Relaxed structures: amorphous B42Al28Ge22P8 oxide

A learned potential made each cell by melting and quenching, and DFT then relaxed it at 0 K.

A cell of the glass, with its volume free (Al10B15Ge8O61P3), relaxed in r2SCAN+rVV10:
97
Lattice="10.4323 0 0 0 10.4323 0 0 0 10.4323" pbc="T T T"
O 2.087 2.175 0.022
B 4.295 7.809 0.139
B 4.816 3.575 0.265
O 4.668 9.08 0.431
Ge 0.734 3.18 0.472
P 8.338 5.321 0.49
Ge 2.925 5.558 0.547
O 3.069 7.288 0.524
O 9.609 2.46 1.08
O 7.13 6.087 1.117
O 5.078 0.753 1.235
O 9.341 10.078 1.197
B 4.484 9.941 1.468
O 4.769 3.329 1.569
O 9.429 5.145 1.579
O 1.232 3.38 2.187
O 7.217 2.29 2.313
O 2.873 5.258 2.31
B 7.131 6.663 2.436
Al 5.531 2.053 2.465
O 3.862 9.619 2.599
Ge 8.848 2.341 2.739
O 6.623 7.909 2.657
Al 9.915 9.956 2.826
O 1.096 9.397 2.982
P 1.842 4.431 3.107
O 8.885 8.576 3.318
Al 9.433 5.506 3.371
O 7.747 5.972 3.386
O 9.663 1.091 3.557
O 0.769 5.343 3.632
B 7.316 8.743 3.59
Ge 2.529 10.067 3.621
O 6.922 10.093 3.575
O 2.396 1.389 3.668
O 8.914 3.771 3.955
O 5.065 1.592 4.075
O 2.518 3.682 4.267
B 2.56 2.302 4.652
O 6.574 3.827 4.711
B 9.051 8.171 4.705
Ge 6.219 0.597 4.895
B 7.868 4.076 4.908
O 9.579 6.779 4.856
O 7.586 8.238 5.047
O 2.958 9.293 5.126
O 4.763 5.153 5.295
O 3.296 6.94 5.329
B 2.522 8.041 5.539
O 9.76 9.157 5.453
B 5.55 4.084 5.645
O 7.377 1.572 5.845
O 2.694 1.985 5.947
B 4.004 6.02 6.032
O 1.257 7.913 6.027
O 5.664 9.827 6.038
O 8.301 4.688 6.072
B 0.44 9.025 6.218
Ge 9.239 6.109 6.473
Al 7.313 8.824 6.732
O 5.389 3.351 6.76
B 7.677 1.192 7.141
B 2.402 2.459 7.216
O 0.704 9.903 7.215
O 4.024 6.044 7.415
O 8.583 7.517 7.371
O 2.004 3.716 7.463
O 7.878 10.342 7.454
O 0.036 5.71 7.582
O 5.949 8.062 7.623
Al 4.768 9.513 7.556
O 3.262 8.732 7.904
O 7.702 2.296 8.125
O 2.493 1.472 8.172
Al 6.31 3.503 8.212
O 6.61 5.227 8.329
Ge 5.461 6.495 8.307
Al 0.881 4.521 8.468
Ge 1.704 9.201 8.52
O 5.179 0.338 8.61
Al 9.429 7.623 8.997
O 0.682 7.951 9.147
O 10.271 3.349 9.297
O 9.669 0.814 9.44
B 2.156 1.212 9.469
Al 8.752 2.42 9.705
O 5.534 2.793 9.75
O 8.464 8.949 9.655
O 8.942 6.194 9.848
O 1.97 10.348 9.839
O 5.174 7.026 9.924
Al 5.785 0.987 10.015
O 4.13 4.628 10.127
O 1.441 4.897 10.244
O 7.895 3.981 10.332
P 8.791 10.303 10.25
O 7.517 0.811 10.365

A cell of the glass, with its volume free (Al11B16Ge8O64P3), relaxed in r2SCAN+rVV10:
102
Lattice="11.0934 0 0 0 11.0934 0 0 0 11.0934" pbc="T T T"
O 11.067 6.781 0.195
P 9.496 6.62 0.435
O 5.449 10.755 0.554
O 1.962 7.88 0.734
O 8.933 8.001 0.68
O 9.99 0.649 0.974
B 1.051 6.889 1.025
Al 9.602 9.728 0.971
O 6.655 5.121 1.141
O 7.971 10.461 1.462
O 9.332 5.685 1.602
Al 3.658 8.365 1.679
O 8.253 2.697 1.836
Al 8.551 1.032 1.944
Al 6.262 10.193 1.94
O 1.232 6.066 2.079
O 3.199 9.926 2.155
Al 8.893 4.177 2.433
O 5.544 8.556 2.358
P 6.296 5.055 2.611
O 10.304 9.448 2.581
O 5.219 3.955 2.731
O 5.57 6.352 3.014
B 1.956 6.257 3.221
O 3.034 7.18 3.222
B 5.958 7.669 3.344
O 6.279 0.092 3.37
O 7.538 4.849 3.428
O 10.236 4.079 3.503
O 8.497 0.77 3.797
Al 2.809 10.168 3.816
O 3.437 3.066 3.887
P 10.847 9.87 3.924
B 4.586 3.714 3.968
O 10.776 0.345 4.085
O 1.189 9.451 4.06
B 7.216 0.248 4.313
O 1.575 5.619 4.341
Ge 10.928 5.246 4.522
O 6.501 7.942 4.51
B 9.644 0.978 4.624
O 10.24 6.854 4.646
B 3.47 7.663 4.586
O 2.896 0.516 4.68
O 3.705 8.934 4.721
O 0.931 2.717 4.887
O 5.231 4.23 5.027
Ge 2.525 2.125 5.053
O 9.983 9.384 5.083
O 3.706 6.709 5.524
O 7.189 11.057 5.603
O 9.611 1.703 5.721
Ge 9.932 7.823 6.137
Al 10.94 2.71 6.238
O 10.636 4.513 6.154
Al 6.677 7.58 6.208
O 8.243 8.402 6.507
O 3.007 2.426 6.73
Ge 5.255 4.728 6.687
B 3.057 6.259 6.667
O 6.397 6.011 6.815
Al 7.511 10.004 6.897
O 1.857 6.788 7.022
B 9.845 5.108 7.197
O 9.571 6.405 7.216
O 0.127 8.413 7.225
O 5.99 9.01 7.178
O 3.675 5.233 7.328
O 5.822 3.24 7.402
O 0.751 2.331 7.653
B 2.094 2.326 7.759
B 1.166 7.724 7.768
O 9.459 4.199 8.089
B 5.205 9.039 8.332
O 8.207 10.706 8.267
B 8.805 0.711 8.742
O 8.208 1.971 8.681
Ge 6.64 2.665 8.792
O 4.871 7.802 8.822
O 4.888 10.211 8.923
O 2.677 2.18 9.002
O 1.606 7.922 9.057
O 10.039 0.665 9.33
O 5.644 1.616 9.744
Al 8.945 4.269 9.732
O 7.099 4.111 9.767
B 4.66 7.445 10.133
B 2.369 1.678 10.216
O 8.986 5.966 10.261
O 2.453 10.267 10.26
Ge 1.304 8.98 10.417
B 4.656 2.178 10.514
O 4.838 6.191 10.531
Ge 4.185 10.404 10.561
Ge 10.566 1.638 10.695
O 9.952 3.258 10.725
Al 5.745 4.765 10.789
O 3.609 1.272 10.859
O 1.215 1.618 10.89
O 4.628 3.453 10.885
O 10.875 9.549 10.851
O 4.292 8.437 11.055

A cell of the glass, with its volume free (Al10B15Ge8O61P3), relaxed in r2SCAN+rVV10:
97
Lattice="10.6704 0 0 0 10.6704 0 0 0 10.6704" pbc="T T T"
O 9.423 1.095 0.105
O 3.038 2.302 0.107
O 6.818 8.674 0.056
B 1.683 2.654 0.208
Al 10.611 7.312 0.311
O 4.732 3.923 0.361
O 8.999 7.84 0.371
O 3.834 8.17 0.381
Ge 5.238 9.279 0.518
Al 6.299 4.651 0.697
B 7.949 8.485 0.834
Ge 2.609 9.376 0.804
O 4.06 10.658 0.837
B 4.105 2.948 0.988
O 1.127 3.125 1.319
B 9.906 1.006 1.35
O 0.386 0.262 1.56
O 7.174 3.401 1.559
O 6.243 6.083 1.681
O 0.607 6.99 1.895
O 6.794 0.561 2.034
O 8.03 9.075 2.125
O 4.306 2.375 2.165
O 9.348 1.642 2.427
O 5.558 9.134 2.359
O 2.044 9.549 2.443
Ge 7.654 2.076 2.451
B 0.839 10.21 2.628
P 6.847 9.853 2.781
B 5.722 6.206 2.91
Al 1.136 3.548 3.056
O 4.323 5.986 3.072
P 0.118 6.564 3.274
O 9.282 6.732 3.342
O 0.493 5.105 3.473
O 2.808 3.754 3.643
O 0.172 10.087 3.788
Al 4.017 2.254 3.864
O 6.429 6.414 4.046
O 7.429 2.072 4.234
O 7.061 9.962 4.25
O 4.908 0.784 4.332
O 0.685 2.402 4.293
O 8.296 4.258 4.263
Al 8.062 5.965 4.333
Ge 3.823 4.993 4.373
O 0.821 7.387 4.384
B 8.18 3.098 4.888
O 4.904 3.572 4.901
O 2.762 1.549 5.098
Ge 0.795 9.063 5.096
B 1.457 2.042 5.32
Al 6.495 0.666 5.369
O 2.45 9.472 5.419
Al 3.701 10.657 5.389
O 3.221 5.689 5.836
O 8.466 6.525 5.936
O 8.742 2.841 6.11
B 5.395 3.218 6.235
O 8.128 0.507 6.264
O 10.289 9.225 6.318
O 6.012 2.083 6.413
O 5.129 10.216 6.421
O 1.046 2.158 6.648
B 8.712 1.634 6.726
O 5.147 4.111 7.255
P 8.88 6.186 7.327
Ge 3.718 5.071 7.429
O 10.421 6.032 7.381
Al 9.481 10.171 7.558
O 8.175 4.93 7.798
O 9.456 1.365 7.889
Ge 5.095 9.307 7.915
O 1.679 7.177 8.013
O 6.272 8.02 7.96
O 3.425 8.742 8.026
Ge 2.026 2.471 8.059
O 2.374 4.175 8.103
O 3.369 1.417 8.235
B 3.001 7.462 8.182
B 7.579 8.369 8.23
O 8.542 7.337 8.283
O 8.02 9.607 8.329
B 0.603 6.447 8.435
O 3.933 6.469 8.409
O 0.109 10.007 8.774
B 8.057 4.486 9.173
O 5.106 10.285 9.402
Al 9.772 2.123 9.46
O 0.964 2.432 9.621
O 8.982 3.603 9.559
O 0.267 6.205 9.703
B 0.985 9.736 9.672
Al 3.677 0.724 9.835
O 7.067 5.008 9.871
O 2.13 10.486 10.027
O 1.044 8.666 10.601

A cell of the glass, with its volume free (Al10B15Ge8O61P3), relaxed in r2SCAN+rVV10:
97
Lattice="10.6572 0 0 0 10.6572 0 0 0 10.6572" pbc="T T T"
O 7.31 7.02 0.04
O 6.875 4.52 0.174
O 8.884 10.037 0.186
O 4.647 6.93 0.314
O 9.586 5.127 0.605
O 1.898 7.914 0.634
Al 7.818 8.746 0.587
O 5.913 2.43 0.708
O 0.631 3.503 0.845
O 4.327 9.579 0.84
O 2.783 1.675 0.883
B 5.933 3.746 0.93
Ge 3.865 5.428 0.853
B 10.049 3.898 1.157
Ge 8.084 5.831 1.151
O 8.903 7.599 1.613
O 5.033 4.437 1.707
B 1.859 7.1 1.749
O 6.512 9.151 1.679
B 5.19 9.008 1.758
O 9.277 3.194 2.022
O 2.69 6.045 1.98
O 7.667 5.234 2.737
O 0.906 7.298 2.723
O 4.607 8.305 2.828
Ge 9.97 7.941 2.92
Al 8.612 3.899 3.418
O 9.825 9.588 3.39
O 7.295 7.526 3.979
Ge 5.642 7.993 4.18
O 9.909 1.565 4.301
O 5.225 2.518 4.349
O 1.579 4.99 4.346
O 9.486 6.889 4.307
O 7.586 2.918 4.534
O 2.85 2.981 4.453
B 3.922 2.17 4.577
O 1.557 10.218 4.646
Ge 10.495 10.638 4.592
B 2.736 4.354 4.676
O 9.661 4.451 4.759
B 8.101 6.741 4.755
O 3.71 0.798 4.859
O 5.749 9.652 4.881
B 6.287 2.949 5.047
O 3.853 5.011 5.108
Ge 0.267 5.793 5.139
O 4.981 7.071 5.451
Al 8.684 1.635 5.552
O 0.909 7.355 5.741
P 2.662 10.642 5.657
O 7.13 0.818 5.845
O 7.837 5.952 5.799
B 4.005 6.17 5.828
O 7.853 9.074 6.025
P 6.668 10.039 6.022
O 3.315 9.412 6.232
O 9.666 10.622 6.206
O 6.234 3.414 6.361
Al 8.826 4.629 6.426
O 2.008 0.854 6.717
O 9.089 2.786 6.836
O 1.593 3.731 6.92
O 10.472 5.308 6.889
O 3.305 6.466 6.927
B 0.455 7.991 6.922
B 9 9.449 6.91
O 4.124 2.563 7.076
O 9.798 8.328 7.056
B 5.325 3.042 7.331
Al 3.021 8.093 7.437
O 5.962 9.92 7.394
Al 2.456 2.361 7.477
B 0.759 4.523 7.637
O 1.364 8.328 7.857
O 8.348 10.016 8.134
B 8.844 2.976 8.201
O 8.313 4.296 8.264
O 5.953 6.039 8.499
B 6.842 9.956 8.559
O 5.819 3.148 8.661
O 0.654 4.54 8.952
O 3.939 8.295 8.987
Al 6.782 4.635 9.064
O 1.994 2.118 9.22
O 9.055 2.109 9.178
O 6.83 0.564 9.31
O 4.147 0.99 9.461
O 6.603 8.881 9.488
Al 8.642 0.459 9.571
Ge 5.718 7.336 9.612
Al 5.658 1.724 9.833
O 2.163 10.333 10
P 2.8 1.093 10.204
Al 1.616 3.731 10.154
O 3.18 4.506 10.234
Ge 3.108 8.871 10.482

A cell of the glass, with its volume free (Al10B15Ge8O61P3), relaxed in r2SCAN+rVV10:
97
Lattice="10.6626 0 0 0 10.6626 0 0 0 10.6626" pbc="T T T"
O 4.077 1.182 0.236
Ge 2.169 1.378 0.46
O 1.972 6.982 0.511
O 0.76 4.725 0.975
Ge 9.438 9.658 1.013
O 6.89 7.908 1.092
B 9.649 7.013 1.16
Ge 5.624 1.174 1.259
O 10.602 2.557 1.35
O 6.399 2.731 1.319
O 6.036 10.15 1.34
O 10.434 0.314 1.438
O 10.311 8.181 1.371
Ge 2.096 5.71 1.649
B 0.167 3.814 1.781
O 3.338 4.601 2.042
O 2.166 1.263 2.149
B 10.049 1.488 2.07
P 6.862 9.059 2.075
O 9.469 6.216 2.33
O 8.25 9.645 2.387
B 6.359 3.507 2.49
O 6.114 4.814 2.475
O 3.394 9.394 2.476
O 3.991 7.063 2.613
O 4.788 1.142 2.966
Al 4.571 5.454 2.978
O 10.514 4.156 3.1
O 1.206 6.293 3.137
Al 3.124 0.275 3.194
O 9.312 1.619 3.153
B 3.617 8.248 3.154
P 10.468 5.69 3.431
O 6.276 8.737 3.446
O 6.415 2.761 3.674
B 5.33 2.004 3.986
O 3.374 8.354 4.539
O 4.239 5.001 4.665
O 2.436 0.438 4.79
Al 9.17 1.59 4.885
O 10.131 5.812 4.865
Al 6.835 8.174 5.035
O 4.641 2.116 5.112
O 7.973 0.341 5.269
O 2.019 2.872 5.311
O 0.15 1.159 5.43
Al 3.65 3.513 5.413
O 5.316 7.288 5.445
O 8.291 7.463 5.356
P 1.611 1.418 5.63
B 4.072 7.938 5.591
O 8.902 3.028 5.797
O 6.769 4.899 5.82
Al 5.243 5.58 6.189
Al 9.416 6.659 6.349
B 7.484 10.632 6.447
O 6.769 9.319 6.489
Ge 7.887 4.002 6.755
O 3.569 8.127 6.843
O 4.171 4.244 6.928
O 2.009 1.261 7.139
O 0.126 7.287 7.164
O 0.877 9.498 7.54
O 7.529 0.508 7.649
O 8.842 5.377 7.586
B 7.038 8.73 7.79
O 5.34 6.367 7.854
B 0.809 8.15 7.889
O 7.168 3.272 8.167
O 8.104 8.062 8.174
Ge 2.02 10.563 8.287
Ge 4.344 8.45 8.391
Ge 3.837 3.918 8.607
O 2.136 4.366 8.646
O 3.695 10.109 8.558
O 4.198 2.185 8.674
O 6.041 8.823 8.785
Al 7.508 1.698 8.877
B 5.723 5.776 9.027
O 1.491 7.806 9.046
O 0.202 3.064 9.184
Al 8.538 5.436 9.411
B 1.432 3.49 9.455
O 4.978 4.769 9.618
O 6.902 6.173 9.64
B 4.763 1.512 9.679
O 3.754 7.527 9.744
O 8.976 1.735 9.77
B 9.618 2.922 9.804
O 1.493 0.312 9.923
O 6.08 1.247 9.921
B 2.396 7.418 9.967
Al 7.631 7.938 10.014
O 9.023 4.057 10.254
O 8.464 9.512 10.286
O 2.264 2.965 10.438
O 9.073 6.753 10.589

A cell of the glass, with its volume free (Al11B16Ge8O64P3), relaxed in r2SCAN+rVV10:
102
Lattice="10.7623 0 0 0 10.7623 0 0 0 10.7623" pbc="T T T"
O 5.215 7.279 0.033
B 0.124 7.696 0.094
Al 1.015 2.03 0.17
O 7.576 6.442 0.196
B 4.062 6.571 0.232
O 9.966 2.353 0.251
O 0.526 6.4 0.305
O 9.323 10.285 0.319
O 4.96 1.452 0.397
O 2.757 2.279 0.52
O 4.626 4.197 0.657
Ge 5.835 2.934 0.794
O 7.464 1.678 0.949
B 3.708 1.34 0.958
O 8.749 4.299 0.961
O 0.706 8.591 0.99
B 9.362 3.168 1.267
O 3.498 6.522 1.485
Ge 10.622 10.01 1.467
O 0.791 0.724 1.587
Ge 7.42 7.029 1.84
O 3.4 0.461 1.908
O 7.394 8.739 2.037
O 9.344 2.613 2.539
O 6.259 3.134 2.526
O 8.951 6.637 2.587
O 6.14 6.259 2.722
Ge 7.662 2.122 2.797
Ge 4.549 6.94 2.823
Al 2.043 0.676 2.992
O 9.884 9.636 3.096
O 4.42 8.619 3.158
B 9.345 5.595 3.326
Al 8.053 9.559 3.384
O 7.612 0.501 3.518
O 10.658 5.406 3.616
O 1.501 9.75 3.562
O 1.599 2.179 3.719
O 8.432 4.776 3.973
O 0.342 7.716 3.959
B 0.268 9.112 4.036
B 0.625 6.433 4.129
Al 3.214 9.328 4.161
O 4.006 6.019 4.277
O 3.339 0.266 4.491
O 7.742 2.574 4.747
B 2.275 2.721 4.749
B 4.187 1.293 4.924
O 1.64 5.969 4.95
O 3.629 2.555 4.958
O 7.244 9.41 5.002
P 8.502 3.819 5.196
Al 7.039 0.546 5.273
O 5.437 1.052 5.283
P 3.02 6.535 5.339
O 2.942 8.05 5.31
O 10.545 9.559 5.361
O 9.955 3.473 5.534
O 1.573 3.383 5.742
B 6.768 8.499 5.991
B 0.345 2.994 6.155
O 7.433 7.373 6.221
O 7.862 4.544 6.341
O 5.574 8.894 6.612
O 7.948 0.577 6.725
O 3.354 5.97 6.69
P 0.22 9.393 6.823
O 0.869 8 7.043
Al 8.173 6.099 7.122
O 9.893 6.381 7.102
O 1.362 10.39 7.063
O 0.225 2.124 7.195
B 0.306 6.805 7.51
B 4.806 8.246 7.567
O 3.261 1.441 7.716
O 9.818 9.554 7.74
B 8.026 1.127 7.915
Ge 1.54 1.173 7.946
O 3.517 8.43 7.938
O 7.732 2.454 8.215
O 5.277 7.052 8.181
O 5.396 2.324 8.294
B 4.011 2.479 8.277
Al 3.271 6.682 8.323
O 1.221 6.141 8.374
O 7.437 5.833 8.7
B 6.549 2.818 8.792
O 3.426 3.561 8.79
O 8.416 0.425 9.062
O 9.662 4.667 9.235
O 7.362 8.679 9.252
Al 8.972 9.356 9.343
Ge 6.525 7.195 9.527
O 0.995 0.96 9.551
Ge 0.406 5.233 9.781
O 10.049 8.036 9.863
O 6.746 3.577 9.983
O 3.334 5.954 9.963
Al 8.158 4.893 10.128
O 1.341 3.911 10.456
Al 3.18 3.978 10.462
Al 8.711 1.12 10.646
